Relaxed structures: amorphous Al83Si9Hf8 oxide

A learned potential made each cell by melting and quenching, and DFT then relaxed it at 0 K.

A cell of the glass, with its volume free (Al32Hf3O62Si4), relaxed in r2SCAN+rVV10:
101
Lattice="10.505 0 0 0 10.505 0 0 0 10.505" pbc="T T T"
Hf 8.901 1.629 0.014
O 3.555 5.016 0.089
O 2.181 8.335 0.06
O 7.163 2.345 0.306
Al 7.357 6.442 0.712
O 0.103 0.654 0.831
O 6.933 8.248 0.764
Hf 5.479 1.619 0.939
O 8.962 6.011 0.977
O 9.94 8.435 1.155
Al 8.393 9.314 1.204
O 5.5 3.936 1.317
O 1.351 6.41 1.405
Al 0.449 4.151 1.464
O 4.224 8.262 1.485
O 9.716 2.822 1.713
Al 3.699 4.044 1.653
Al 2.495 7.786 1.79
O 3.874 2.212 2.025
Al 10.133 6.719 2.037
O 8.467 0.532 2.185
O 1.984 3.686 2.197
O 6.396 6.298 2.174
Al 5.774 7.957 2.346
O 5.877 0.44 2.603
Al 10.178 1.055 2.66
O 1.438 0.86 2.914
Al 6.051 4.756 2.945
O 10.254 4.962 2.904
O 7.652 8.965 2.984
Al 2.5 2.182 3.052
O 4.226 4.856 3.216
O 2.022 8.514 3.239
Si 7.255 0.112 3.279
Al 9.126 3.596 3.35
O 7.337 3.603 3.494
O 9.759 7.161 3.776
O 10.122 9.893 3.949
Al 1.395 9.915 3.952
O 9.874 2.128 4.113
O 5.388 7.873 4.078
Al 8.938 8.614 4.256
Al 3.086 4.604 4.491
O 2.797 2.858 4.662
O 6.635 5.615 4.736
Al 10.383 5.725 4.723
O 7.447 0.298 4.826
O 1.653 5.489 4.81
O 2.442 0.347 5.144
O 9.212 4.397 5.082
Si 6.262 7.119 5.173
Al 7.406 4.006 5.38
O 7.653 8.046 5.462
Al 9.811 2.289 5.898
O 5.764 3.515 5.904
O 3.652 5.096 6.112
Al 2.438 1.998 6.201
O 8.07 2.558 6.294
O 0.201 6.38 6.405
O 3.916 8.901 6.383
Al 7.738 0.838 6.473
O 1.264 9.173 6.539
Si 2.697 9.883 6.458
O 9.527 0.582 6.622
O 0.836 2.594 6.724
Al 1.913 5.819 6.657
O 5.752 7.076 6.785
Si 4.65 4.037 6.891
Al 7.576 8.591 7.19
O 3.635 2.834 7.336
O 9.309 8.469 7.362
Al 10.41 9.806 7.411
O 2.892 0.619 7.495
O 8.234 5.74 7.538
Al 4.247 7.749 7.609
O 6.956 10.188 7.552
Al 9.659 6.738 7.736
O 2.801 6.811 7.938
O 1.489 4.753 8.036
O 5.287 4.805 8.184
Al 6.719 6.097 8.29
Al 0.634 3.31 8.632
O 7.214 7.82 8.725
Al 3.425 1.711 8.878
O 9.619 2.49 8.961
O 4.774 8.443 9.113
O 0.467 9.941 9.097
O 0.163 7.048 9.198
O 1.772 2.172 9.333
Al 6.577 9.266 9.608
Hf 1.885 5.909 9.709
O 4.668 2.601 9.753
Al 5.215 4.348 10.022
O 6.523 5.585 9.981
Al 1.329 0.66 10.102
O 3.049 0.297 10.169
Al 0.414 8.5 10.157
O 8.164 10.176 10.159
O 0.672 4.378 10.259
Al 3.928 9.269 10.437
O 5.461 10.356 10.469

A cell of the glass, with its volume free (Al32Hf3O60Si3), relaxed in r2SCAN+rVV10:
98
Lattice="10.2564 0 0 0 10.2564 0 0 0 10.2564" pbc="T T T"
O 7.982 0.726 0.099
Al 9.743 4.465 0.285
O 3.72 3.723 0.423
Al 2.427 4.962 0.429
O 2.638 1.154 0.535
O 1.004 3.588 0.544
Al 1.013 1.826 0.564
O 8.372 3.425 0.713
O 9.651 8.258 0.812
Al 1.076 7.5 0.902
Al 4.307 2.001 0.956
Hf 8.049 6.993 1.119
Al 5.414 8.931 1.217
Al 8.747 9.881 1.234
O 6.098 2.648 1.357
O 7.186 8.788 1.361
O 4.724 0.217 1.631
O 0.105 0.662 1.58
O 9.514 5.566 1.68
O 2.254 6.292 1.683
O 6.657 5.549 1.894
Al 7.206 3.831 1.986
O 4.937 7.677 2.427
O 1.414 8.44 2.486
O 3.732 2.422 2.628
Al 0.512 9.866 2.956
Al 5.577 6.162 3.128
O 8.995 9.594 3.127
Al 4.15 0.759 3.276
O 8.493 7.055 3.346
Hf 3.005 7.411 3.349
O 3.999 5.435 3.4
Al 9.222 5.428 3.415
O 8.051 4.127 3.564
Al 3.835 3.72 3.872
O 3.63 9.37 3.942
O 5.712 0.607 4.136
Si 8.419 8.464 4.181
O 0.772 2.747 4.378
O 1.176 0.125 4.458
O 5.474 3.407 4.534
O 3.347 1.585 4.758
O 0.036 5.399 4.812
O 6.405 5.872 4.751
O 6.983 8.693 4.766
Al 5.326 9.232 4.821
Si 1.715 1.561 4.875
Al 7.041 4.162 5.071
O 1.949 7.495 5.121
O 4.624 7.555 5.17
Al 5.935 1.848 5.299
O 2.76 3.945 5.347
O 9.528 8.303 5.368
O 7.544 2.42 5.56
Al 0.907 3.998 5.699
Al 0.439 6.877 5.738
Si 5.536 6.51 6.034
Hf 2.841 9.021 6.375
O 4.702 9.781 6.377
Al 3.425 2.725 6.508
O 1.926 1.639 6.557
O 7.683 4.594 6.728
O 4.639 5.366 6.67
O 5.006 1.993 6.808
O 10.142 2.982 6.914
Al 8.387 2.925 7.01
O 1.366 5.289 7.049
O 9.127 0.465 7.111
Al 9.616 8.927 7.183
O 1.054 9.566 7.226
O 6.475 7.036 7.268
O 10.069 7.18 7.365
Al 0.445 1.213 7.459
O 3.157 7.446 7.546
Al 3.136 5.496 7.569
Al 4.928 0.598 7.971
O 3.314 3.682 7.981
Al 0.215 5.829 8.326
O 6.367 9.95 8.304
O 3.361 10.102 8.31
O 7.744 2.154 8.414
Al 7.339 5.336 8.363
O 8.453 8.839 8.534
Al 8.002 0.36 8.564
Al 6.724 8.206 8.642
O 9.096 4.886 8.889
O 0.741 1.059 9.203
Al 4.623 3.608 9.172
O 6.262 4.195 9.164
Al 3.535 7.645 9.274
O 3.362 5.867 9.368
O 5.086 1.836 9.452
Al 2.18 10.22 9.549
O 7.351 6.715 9.559
O 5.116 8.226 9.832
O 0.837 5.991 9.954
Al 7.061 2.423 10.052
O 2.166 8.501 10.078

A cell of the glass, with its volume free (Al32Hf3O62Si4), relaxed in r2SCAN+rVV10:
101
Lattice="10.2158 0 0 0 10.2158 0 0 0 10.2158" pbc="T T T"
O 9.095 2.46 0.091
O 9.27 4.815 0.395
O 8.525 7.344 0.42
O 9.042 9.768 0.358
O 5.724 8.129 0.486
O 6.647 5.626 0.706
Al 5.966 4.044 0.919
O 2.087 9.863 1.179
Al 5.702 9.769 1.273
O 6.91 0.874 1.424
Al 1.5 1.374 1.423
O 0.799 3.126 1.38
O 2.241 6.791 1.369
Al 9.086 3.595 1.607
Al 3.572 5.589 1.71
O 4.471 3.971 1.802
Al 6.516 7.099 1.796
O 7.31 3.353 1.937
Al 1.881 8.359 2.053
Al 9.106 9.531 2.172
O 10.135 0.905 2.321
O 7.322 8.779 2.436
O 0.203 8.356 2.529
O 4.821 6.505 2.569
O 4.594 9.731 2.606
Si 6.886 1.916 2.65
O 2.553 1.956 2.92
Al 1.176 3.692 2.995
O 9.774 4.546 3.043
Al 3.997 2.968 3.148
O 5.453 2.021 3.292
O 2.646 4.662 3.269
O 7.095 6.514 3.418
O 2.593 8.528 3.7
O 8.025 1.706 3.816
Si 4.033 9.285 4.023
Al 9.898 1.164 4.081
O 9.049 9.655 4.107
Al 5.51 6.066 4.177
O 0.764 2.714 4.43
Al 9.665 5.642 4.434
O 1.08 6.443 4.491
Hf 7.425 8.309 4.485
O 6.026 4.39 4.68
Hf 0.564 8.44 4.657
O 5.216 8.38 4.717
O 1.101 0.276 4.793
Al 2.377 1.583 4.882
Al 2.487 5.486 4.926
O 3.809 2.963 5.028
O 9.05 7.218 4.97
O 3.73 0.288 5.152
O 4.07 6.091 5.296
Al 7.708 1.235 5.54
Si 5.299 3.286 5.674
O 9.07 4.494 5.702
O 9.398 1.592 5.942
O 6.521 6.83 5.899
O 6.342 2.116 5.976
O 7.367 9.803 6.005
O 1.601 4.527 6.093
Al 0.254 3.26 6.194
Hf 7.311 5.136 6.54
Al 4.781 7.391 6.49
O 3.247 8.332 6.533
O 1.711 1.844 6.649
O 0.58 8.871 6.653
Al 0.463 0.455 6.849
Al 3.952 9.973 6.962
O 5.522 4.147 7.074
O 5.368 8.982 7.559
O 4.342 1.41 7.744
Al 1.901 8.293 7.75
Al 7.037 9.495 7.711
Al 1.691 4.802 7.891
O 1.961 6.531 7.933
O 0.288 3.586 7.998
O 4.967 6.413 8.034
O 2.455 10.092 8.091
Al 2.673 2.037 8.201
O 3.139 3.773 8.17
O 7.852 5.47 8.303
O 8.274 8.492 8.343
O 9.916 0.636 8.355
Al 4.609 4.661 8.607
O 7.087 0.802 8.712
Al 5.502 1.551 9.092
O 0.575 8.009 9.401
Al 8.731 0.99 9.512
Al 4.661 7.31 9.532
O 3.126 8.194 9.503
O 5.584 3.29 9.584
Si 9.224 8.406 9.639
O 1.42 4.975 9.718
Al 0.189 3.699 9.784
Al 1.835 6.686 9.806
O 2.25 1.627 9.92
Al 2.971 10.057 9.868
Al 8.096 5.83 9.954
O 4.07 5.687 10.145
O 4.703 0.364 10.18

A cell of the glass, with its volume free (Al32Hf3O60Si3), relaxed in r2SCAN+rVV10:
98
Lattice="10.2005 0 0 0 10.2005 0 0 0 10.2005" pbc="T T T"
O 2.261 8.679 0.114
O 6.567 9.802 0.146
Al 8.194 9.156 0.378
Al 1.082 2.604 0.518
Al 4.576 3.056 0.527
Al 5.01 9.055 0.575
O 2.798 3.059 0.716
O 3.925 0.345 0.8
O 8.222 4.907 0.826
O 9.111 0.369 0.999
O 0.737 4.39 1.031
O 4.449 4.84 1.011
Al 2.495 4.886 1.095
Al 7.191 6.216 1.209
O 0.624 7.476 1.215
O 4.302 7.574 1.401
O 8.102 7.755 1.453
Al 2.379 7.771 1.708
O 5.5 2.777 2.037
O 0.454 2.058 2.083
Si 9.201 1.187 2.439
O 2.381 6.088 2.44
Al 9.581 7.408 2.362
O 8.391 2.677 2.501
Al 3.849 0.249 2.596
O 6.16 5.981 2.621
O 5.286 9.364 2.662
O 2.497 9.2 2.81
Hf 9.98 3.99 2.863
Al 5.297 4.409 2.882
O 7.68 0.52 2.974
Al 6.773 2.156 3.117
Al 5.242 7.49 3.105
O 9.57 5.892 3.275
O 2.782 1.362 3.514
Al 1.558 0.095 3.815
O 10.035 0.549 3.752
O 3.842 4.203 3.86
O 9.554 8.302 3.857
O 1.464 4.075 3.997
Al 6.591 9.792 4.013
O 6.452 3.638 4.205
Al 2.597 5.637 4.155
O 4.021 6.879 4.207
O 5.679 1.144 4.268
O 6.446 8.047 4.35
Al 2.738 2.886 4.47
O 9.302 3.331 4.886
Al 9.807 6.809 4.882
O 1.395 6.723 5.139
Al 9.62 9.643 5.199
O 1.303 9.638 5.397
Al 5.539 2.549 5.461
O 8.256 6.125 5.546
O 7.731 9.617 5.59
O 3.837 2.221 5.765
Al 4.287 6.962 5.912
Al 7.341 7.713 5.959
O 1.437 2.395 6.117
Si 10.008 2.55 6.153
Hf 7.672 4.248 6.189
O 7.102 2.231 6.258
O 3.373 5.505 6.319
O 9.708 8.112 6.258
Al 1.671 8.156 6.3
O 9.465 0.998 6.377
O 3.507 8.425 6.472
O 5.523 4.072 6.556
O 5.84 6.977 6.638
Al 7.646 0.704 6.873
Al 2.853 2.013 7.204
O 9.404 3.593 7.279
Si 4.201 4.586 7.395
O 5.909 0.139 7.542
Al 4.4 9.392 7.674
O 7.757 7.703 7.798
Al 9.524 7.862 8.039
O 1.23 8.011 7.988
O 3.2 0.49 8.086
O 3.254 3.468 8.068
O 7.527 5.017 8.12
Al 6.485 6.497 8.287
O 4.815 5.593 8.522
O 8.047 1.052 8.594
O 9.971 6.36 9.042
Al 6.375 0.927 9.129
O 4.559 8.454 9.14
Hf 9.125 4.551 9.312
O 9.39 9.182 9.255
Al 9.623 0.872 9.482
O 5.496 2.32 9.5
Al 1.276 7.311 9.641
O 1.22 1.049 9.744
O 9.75 2.692 9.738
Al 2.624 0.046 9.751
O 2.596 6.135 9.997
Al 4.414 6.394 10.1
O 6.249 6.756 10.059

A cell of the glass, with its volume free (Al32Hf3O62Si4), relaxed in r2SCAN+rVV10:
101
Lattice="10.3085 0 0 0 10.3085 0 0 0 10.3085" pbc="T T T"
O 8.001 0.259 0.016
Al 2.399 7.408 0.126
Al 8.15 7.057 0.277
O 0.474 9.944 0.308
O 4.077 6.991 0.414
O 5.134 1.381 0.497
O 9.035 5.541 0.472
Al 6.333 0.148 0.578
O 3.276 3.175 0.646
Al 8.286 3.911 0.598
Al 5.368 5.542 0.787
O 6.533 6.897 0.771
O 1.197 5.022 0.889
Hf 1.164 3.047 1.311
O 9.142 8.038 1.293
Al 5.347 8.15 1.287
O 2.352 1.069 1.361
Si 3.856 1.783 1.358
O 6.764 4.3 1.359
Al 0.153 6.574 1.417
Al 9.316 9.855 1.369
O 9.424 2.869 1.534
O 1.525 7.757 1.584
Al 1.707 9.606 1.736
O 6.175 9.622 2.122
O 4.614 4.958 2.254
O 8.285 0.542 2.572
O 0.316 10.004 2.757
O 4.299 1.766 2.921
O 5.082 7.502 2.88
O 3.131 9.288 2.917
O 1.94 3.566 3.089
Al 6.267 4.435 3.085
O 10.104 6.019 3.053
Al 8.676 2.156 3.187
Al 3.407 4.615 3.528
O 7.9 3.665 3.566
Al 6.993 10.116 3.72
O 7.186 5.896 3.815
O 2.622 6.248 3.792
Al 8.798 5.159 3.867
Al 3.647 7.731 3.914
O 10.185 2.22 4.072
Al 6.318 7.355 4.133
Hf 3.762 0.409 4.272
Al 0.298 0.49 4.306
O 5.051 3.97 4.305
O 7.696 8.514 4.281
Al 0.972 6.223 4.522
O 7.475 1.349 4.687
O 1.907 1.061 4.753
Al 1.476 2.833 4.805
O 5.479 9.803 4.822
O 0.519 7.912 4.882
O 2.893 3.898 5.238
O 10.027 5.031 5.175
O 4.951 7.193 5.234
Al 9.186 8.531 5.269
O 3.132 8.873 5.452
O 9.629 10.15 5.537
Si 4.487 3.447 5.751
O 4.037 1.809 5.94
Si 7.437 1.981 6.172
Al 1.701 8.196 6.214
O 6.107 2.97 6.276
O 1.914 6.426 6.337
Al 4.921 8.595 6.36
O 0.837 2.995 6.588
O 8.944 7.348 6.594
O 8.43 3.209 6.659
Al 9.85 4.203 6.685
O 4.592 4.663 6.899
O 6.522 8.276 7.122
Al 3.344 5.882 7.267
O 7.343 1.063 7.496
Si 7.587 7.218 7.549
Al 3.893 1.193 7.605
O 4.507 9.899 7.599
O 7.171 5.667 7.686
O 0.824 8.653 7.684
O 4.008 7.443 7.754
O 10.136 5.309 8.007
Al 0.903 2.103 8.084
Hf 6.414 3.904 8.083
Al 10.161 7.152 8.121
O 2.231 0.963 8.213
O 4.579 2.553 8.441
O 10.028 0.896 8.469
O 2.665 4.952 8.683
Al 8.37 1.263 8.909
O 8.499 7.549 8.92
Al 4.253 8.742 8.923
Al 1.147 9.936 8.975
O 7.867 3.018 9.389
Al 3.792 3.782 9.386
Al 0.988 4.993 9.371
O 0.859 3.179 9.484
O 5.26 4.729 9.548
O 0.931 6.835 9.561
O 2.666 9.019 9.691
O 5.485 9.125 10.084

A cell of the glass, with its volume free (Al32Hf3O60Si3), relaxed in r2SCAN+rVV10:
98
Lattice="10.268 0 0 0 10.268 0 0 0 10.268" pbc="T T T"
Al 1.452 7.142 0.061
O 9.462 0.364 0.609
Al 4.099 7.161 0.637
O 5.803 3.855 0.701
O 8.173 8.334 0.844
O 1.954 0.401 0.886
O 3.355 5.604 0.948
O 5.773 9.982 0.988
Al 1.608 2.111 1.139
Al 9.292 2.163 1.069
Al 4.642 2.628 1.13
O 8.977 3.991 1.066
O 0.121 6.674 1.156
Al 6.707 7.39 1.183
O 2.559 8.005 1.248
O 2.97 3.164 1.283
O 7.576 2.027 1.617
Al 7.281 3.924 1.679
Al 9.1 9.458 1.858
O 7.319 5.96 2.026
O 5.158 7.665 2.039
Si 2.951 4.644 2.148
Al 2.057 9.397 2.136
Al 6.537 0.672 2.253
O 0.353 2.231 2.339
Hf 9.83 5.326 2.343
O 5.077 1.702 2.469
O 1.468 4.848 2.704
O 0.339 9.257 2.8
O 7.853 9.899 2.983
O 4.079 4.447 3.248
O 3.326 9.733 3.28
O 7.6 4.088 3.444
Al 4.695 8.557 3.485
Al 4.199 1.067 3.878
O 2.683 1.958 3.946
Al 7.249 5.932 3.858
O 9.063 6.237 4.046
O 5.629 10.046 3.974
O 9.086 1.651 4.436
Hf 0.762 2.065 4.416
O 6.584 7.695 4.482
Al 8.572 3.28 4.635
Al 0.153 8.945 4.577
Al 7.28 9.451 4.638
O 10.19 4.093 4.706
O 4.027 7.499 4.715
Al 4.72 3.991 4.782
O 1.071 7.464 4.785
O 5.248 2.289 4.906
O 5.889 5.324 4.994
O 0.961 0.076 5.277
Al 0.245 5.848 5.314
O 8.82 8.713 5.319
Al 2.591 7.346 5.746
Al 5.469 6.879 5.755
O 7.084 0.272 6.141
O 7.624 3.258 6.057
Al 6.384 1.923 6.15
O 3.658 3.916 6.215
O 1.866 5.796 6.345
O 1.22 2.447 6.44
O 3.389 1.184 6.718
O 9.553 6.326 6.741
Al 8.411 7.654 6.743
Al 1.92 0.156 6.764
Si 2.816 2.688 6.863
O 2.477 8.76 6.905
O 4.151 6.928 7.041
O 6.765 6.971 7.081
Al 7.943 0.206 7.741
O 6.283 2.347 7.825
Al 8.066 3.192 7.772
O 8.944 1.621 7.994
O 9.729 3.896 7.971
O 8.74 8.907 7.968
Hf 2.939 5.343 8.062
Al 3.687 8.308 8.112
Al 0.409 2.377 8.205
O 1.112 0.625 8.26
O 2.433 3.336 8.337
Al 9.801 5.567 8.36
O 4.879 4.9 8.564
Al 6.554 6.005 8.669
O 7.274 4.363 8.839
O 6.821 0.041 8.995
O 4.311 9.587 9.023
Al 5.724 3.425 9.118
O 1.111 5.835 9.072
O 8.489 6.538 9.083
O 3.104 7.169 9.303
Al 9.011 8.137 9.566
Si 5.445 0.206 9.749
O 0.467 8.593 9.757
Al 0.691 0.107 9.876
O 4.869 1.799 9.859
O 5.803 6.989 9.987
O 0.464 2.292 10.057
